Relaxed surfaces of Fe2MoO4 (Cm)

Miller indices refer to the conventional cell with roughly a = 10.5 Å, b = 6.1 Å, c = 5.8 Å, beta = 123.2°. A slab's termination, or an adsorbate's site, needn't be the most stable one. Unless it was free, the lattice is the bulk crystal's, which may come from another functional.

A (110) slab (24 Fe, 12 Mo and 48 O atoms, net moment 0.1 μB), relaxed in r2SCAN with the first 28 atoms held:
84
Lattice="6.0315 0 0 0.4798 10.2016 0 0 0 28.7988" pbc="T T F"
Fe 6.158 3.416 12.297
Fe 3.382 8.517 12.297
O 1.8 4.262 12.744
O 5.055 9.363 12.744
O 0.142 1.623 12.898
O 4.666 4.338 12.916
O 3.397 6.723 12.898
O 1.89 9.439 12.916
O 3.224 1.753 12.995
O 0.448 6.854 12.995
Mo 4.754 0.745 14.085
Fe 1.695 0.974 14.141
Mo 3.159 3.571 14.12
Mo 1.978 5.846 14.085
Fe 4.95 6.075 14.141
Mo 6.414 8.672 14.12
O 3.163 0.114 15.295
O 4.638 2.523 15.255
O 1.748 2.681 15.306
O 0.387 5.215 15.295
O 1.862 7.623 15.255
O 5.004 7.782 15.306
O 0.197 0.061 15.386
O 3.452 5.161 15.386
Fe 6.178 3.476 16.038
Fe 3.402 8.577 16.038
Fe 3.172 1.778 16.502
Fe 0.396 6.879 16.502
Fe 3.063 1.641 7.573
Fe 6.319 6.727 7.589
O 4.714 2.479 7.834
O 1.932 7.583 7.833
O 3.473 10.04 8.049
O 1.571 2.549 8.094
O 0.236 4.929 8.078
O 3.396 5.025 8.148
O 4.831 7.653 8.082
O 0.608 10.121 8.15
Fe 1.846 4.24 9.039
Mo 2.149 9.12 9.049
Fe 5.07 9.342 9.023
Mo 6.097 1.743 9.131
Mo 4.923 4.013 9.061
Mo 3.324 6.848 9.127
O 1.545 0.71 10.269
O 4.645 0.79 10.265
O 4.801 5.819 10.284
O 1.866 5.896 10.267
O 0.337 3.344 10.399
O 3.39 3.491 10.359
O 3.588 8.449 10.394
O 0.606 8.601 10.355
Fe 3.076 1.7 10.977
Fe 6.341 6.811 10.975
Fe 0.049 0.086 11.516
Fe 3.293 5.189 11.513
Fe 6.021 0.063 17.339
Fe 3.245 5.164 17.337
O 1.672 0.918 17.722
O 4.928 6.018 17.724
O 3.186 3.335 17.808
O 0.41 8.435 17.806
O 4.494 0.965 17.899
O 1.719 6.066 17.899
O 0.235 3.481 18.053
O 3.49 8.581 18.052
Mo 3.027 0.26 19.132
Mo 1.851 2.472 19.08
Mo 0.252 5.362 19.133
Mo 5.108 7.574 19.08
Fe 4.699 2.827 19.207
Fe 1.92 7.934 19.205
O 1.778 4.288 20.231
O 5.035 9.39 20.23
O 0.24 1.787 20.296
O 3.337 1.881 20.326
O 3.495 6.89 20.294
O 0.561 6.984 20.326
Fe 0.686 10.128 20.445
Fe 3.459 5.03 20.454
O 5.177 4.424 20.681
O 2.405 9.524 20.683
Fe 0.525 3.299 21.336
Fe 3.785 8.399 21.337

A (110) slab (24 Fe, 12 Mo and 48 O atoms), relaxed in r2SCAN with the first 28 atoms held:
84
Lattice="6.0315 0 0 0.4798 10.2016 0 0 0 28.7988" pbc="T T F"
Fe 6.158 3.416 12.297
Fe 3.382 8.517 12.297
O 1.8 4.262 12.744
O 5.055 9.363 12.744
O 0.142 1.623 12.898
O 4.666 4.338 12.916
O 3.397 6.723 12.898
O 1.89 9.439 12.916
O 3.224 1.753 12.995
O 0.448 6.854 12.995
Mo 4.754 0.745 14.085
Fe 1.695 0.974 14.141
Mo 3.159 3.571 14.12
Mo 1.978 5.846 14.085
Fe 4.95 6.075 14.141
Mo 6.414 8.672 14.12
O 3.163 0.114 15.295
O 4.638 2.523 15.255
O 1.748 2.681 15.306
O 0.387 5.215 15.295
O 1.862 7.623 15.255
O 5.004 7.782 15.306
O 0.197 0.061 15.386
O 3.452 5.161 15.386
Fe 6.178 3.476 16.038
Fe 3.402 8.577 16.038
Fe 3.172 1.778 16.502
Fe 0.396 6.879 16.502
Fe 3.067 1.689 7.622
Fe 6.324 6.788 7.624
O 4.703 2.577 7.818
O 1.925 7.678 7.82
O 0.174 0.085 8.096
O 1.589 2.65 8.105
O 0.283 4.99 8.12
O 3.431 5.181 8.096
O 4.843 7.747 8.1
O 3.539 10.092 8.118
Fe 1.958 4.351 9.008
Fe 5.211 9.443 8.995
Mo 6.095 1.882 9.11
Mo 4.908 4.12 9.063
Mo 3.316 6.979 9.113
Mo 2.13 9.224 9.064
O 1.522 0.803 10.3
O 4.698 0.927 10.29
O 4.776 5.9 10.301
O 1.914 6.03 10.298
O 0.297 3.44 10.402
O 3.338 3.507 10.351
O 3.552 8.54 10.401
O 0.558 8.615 10.351
Fe 3.09 1.727 10.98
Fe 6.339 6.835 10.981
Fe 0.042 0.072 11.523
Fe 3.296 5.172 11.519
Fe 6.018 0.07 17.343
Fe 3.242 5.171 17.343
O 1.667 0.926 17.715
O 4.923 6.027 17.715
O 3.171 3.333 17.804
O 6.426 8.434 17.804
O 4.479 0.967 17.9
O 1.703 6.068 17.9
O 0.225 3.484 18.041
O 3.481 8.585 18.041
Mo 3.014 0.264 19.13
Mo 1.839 2.474 19.078
Mo 6.269 5.365 19.13
Mo 5.095 7.574 19.078
Fe 4.677 2.835 19.203
Fe 1.902 7.935 19.203
O 1.764 4.291 20.229
O 5.02 9.392 20.229
O 0.222 1.792 20.287
O 3.319 1.881 20.328
O 3.478 6.893 20.287
O 0.543 6.982 20.328
Fe 3.448 5.032 20.437
Fe 0.672 10.133 20.439
O 5.163 4.42 20.675
O 2.387 9.521 20.675
Fe 0.514 3.3 21.333
Fe 3.77 8.401 21.332

A (010) slab (32 Fe, 16 Mo and 64 O atoms), relaxed in r2SCAN:
112
Lattice="10.3795 0 0 3.9273 9.6572 0 0 0 27.044" pbc="T T F"
O 2.02 2.368 7.293
O 9.173 7.196 7.293
O 3.879 0.046 7.454
O 11.032 4.874 7.454
Fe 9.51 3.868 7.632
Fe 6.285 8.696 7.632
Mo 1.505 3.429 8.717
Mo 8.658 8.258 8.717
Mo 2.842 1.291 8.8
O 8.269 4.794 8.769
Mo 9.996 6.12 8.8
O 5.043 9.622 8.769
O 9.952 2.489 8.924
O 6.726 7.318 8.924
O 4.485 2.365 9.05
O 2.982 4.589 9.033
O 11.639 7.193 9.049
O 10.135 9.418 9.032
Fe 6.118 1.6 9.274
Fe 2.891 6.428 9.274
Fe 9.905 0.693 9.395
Fe 6.679 5.522 9.395
O 10.802 4.713 10.233
O 7.576 9.541 10.233
O 2.161 2.401 10.422
O 7.393 2.413 10.444
Fe 9.061 3.714 10.379
O 4.167 7.241 10.444
O 9.314 7.229 10.422
Fe 5.835 8.543 10.379
Fe 3.912 3.581 10.56
Fe 11.065 8.41 10.559
O 5.608 4.723 10.722
O 12.761 9.552 10.722
Fe 4.502 0.527 11.846
Fe 1.056 1.709 11.844
Fe 11.656 5.356 11.846
Fe 8.21 6.538 11.844
O 6.352 0.014 11.996
O 4.741 2.411 12.045
O 9.703 2.401 11.994
O 8.228 4.64 12.037
O 3.126 4.842 11.996
O 6.477 7.23 11.994
O 11.894 7.239 12.044
O 5.002 9.468 12.037
Mo 7.969 1.288 12.091
Mo 6.588 3.42 12.1
Mo 4.743 6.117 12.092
Mo 3.361 8.248 12.1
O 2.144 2.363 13.334
O 9.298 7.191 13.334
Fe 3.923 3.638 13.427
Fe 11.076 8.467 13.427
O 5.654 4.753 13.478
O 12.807 9.582 13.478
Fe 9.113 3.638 13.617
O 10.844 4.753 13.566
Fe 5.886 8.467 13.617
O 7.617 9.582 13.566
O 7.334 2.363 13.71
O 4.108 7.191 13.71
Mo 1.398 3.42 14.944
Mo 8.551 8.248 14.944
O 1.162 0.014 15.048
Mo 2.779 1.288 14.952
O 9.931 2.411 14.999
O 3.038 4.64 15.007
O 8.315 4.842 15.048
Mo 9.933 6.117 14.952
O 6.704 7.239 15
O 10.191 9.468 15.007
O 4.513 2.401 15.05
O 11.666 7.23 15.05
Fe 9.692 0.527 15.198
Fe 6.246 1.709 15.2
Fe 6.466 5.356 15.198
Fe 3.02 6.538 15.2
O 10.797 4.723 16.321
O 7.571 9.552 16.322
Fe 9.101 3.581 16.484
Fe 5.875 8.41 16.485
O 2.203 2.413 16.6
O 7.351 2.401 16.622
O 4.125 7.229 16.622
O 9.356 7.241 16.6
Fe 3.871 3.714 16.665
Fe 11.024 8.543 16.665
O 5.612 4.713 16.811
O 12.766 9.541 16.811
Fe 4.716 0.693 17.649
Fe 11.869 5.522 17.649
Fe 0.928 1.6 17.77
Fe 8.081 6.428 17.77
O 9.675 2.365 17.994
O 8.172 4.589 18.011
O 6.449 7.193 17.995
O 4.946 9.418 18.012
O 4.762 2.489 18.12
O 11.915 7.318 18.12
Mo 8.032 1.291 18.244
Mo 4.806 6.12 18.244
Mo 6.695 3.429 18.327
O 3.079 4.794 18.275
Mo 3.469 8.258 18.327
O 10.232 9.622 18.275
Fe 4.321 3.868 19.411
Fe 11.474 8.696 19.412
O 9.068 0.046 19.59
O 5.842 4.874 19.59
O 7.21 2.368 19.751
O 3.983 7.196 19.751

A (11-1) slab (24 Fe, 12 Mo and 48 O atoms), relaxed in r2SCAN with the first 28 atoms held:
84
Lattice="6.0315 0 0 0.2469 12.1 0 0 0 26.2594" pbc="T T F"
Fe 3.149 5.937 11.511
Fe 3.273 11.987 11.511
O 1.629 2.987 12.432
O 1.753 9.037 12.432
Fe 0.163 1.537 12.516
O 4.822 6.041 12.462
Fe 0.286 7.587 12.516
O 4.946 12.091 12.462
O 4.771 3.034 12.592
O 1.657 5.942 12.622
O 4.894 9.084 12.592
O 1.781 11.992 12.622
Mo 0.15 4.515 12.663
Mo 0.274 10.565 12.663
Fe 3.169 2.875 13.66
Fe 3.292 8.925 13.66
Mo 5.001 5.821 14.526
Mo 5.124 11.871 14.526
O 0.265 1.246 14.586
O 0.389 7.296 14.586
O 3.348 1.239 14.748
O 0.444 4.36 14.69
O 3.41 4.466 14.682
Fe 1.942 5.903 14.747
O 3.471 7.289 14.748
O 0.567 10.41 14.69
O 3.533 10.515 14.682
Fe 2.065 11.953 14.747
O 3.85 3.411 7.678
O 3.973 9.461 7.678
Fe 5.409 2.443 7.926
Fe 5.532 8.493 7.926
O 4.602 0.643 8.125
O 4.725 6.693 8.125
O 1.158 2.948 8.257
O 1.281 8.998 8.257
O 1.734 0.114 8.38
Mo 2.779 1.793 8.449
O 1.857 6.164 8.38
Mo 2.902 7.843 8.449
Fe 3.471 5.087 8.514
Fe 3.595 11.137 8.514
Fe 0.121 5.957 9.303
Fe 0.245 12.007 9.303
Mo 1.654 2.936 10.274
O 3.169 4.37 10.349
Mo 1.778 8.986 10.274
O 3.293 10.42 10.349
O 3.208 1.567 10.418
O 3.331 7.617 10.418
O 0.138 1.492 10.494
O 0.187 4.435 10.531
O 0.262 7.542 10.494
O 0.311 10.485 10.531
Fe 4.777 2.991 10.6
Fe 4.901 9.041 10.6
Fe 0.172 2.78 15.674
Fe 0.296 8.83 15.674
O 1.864 2.766 16.567
O 1.987 8.816 16.567
O 4.88 5.802 16.681
O 5.003 11.852 16.681
O 4.696 2.733 16.751
O 2.01 5.81 16.817
O 4.819 8.783 16.751
O 2.134 11.86 16.817
Mo 3.251 1.258 16.88
Fe 3.348 4.267 16.942
Mo 3.374 7.308 16.88
Fe 3.471 10.317 16.942
Fe 0.385 5.748 17.953
Fe 0.509 11.798 17.953
Mo 2.089 2.642 18.519
Mo 2.212 8.692 18.519
O 0.579 4.045 18.725
O 0.702 10.095 18.725
O 3.532 1.259 18.81
O 0.517 1.37 18.843
Fe 5.145 2.712 18.783
O 3.656 7.309 18.81
O 0.641 7.42 18.843
Fe 5.268 8.762 18.783
O 3.535 3.866 18.915
O 3.658 9.916 18.915
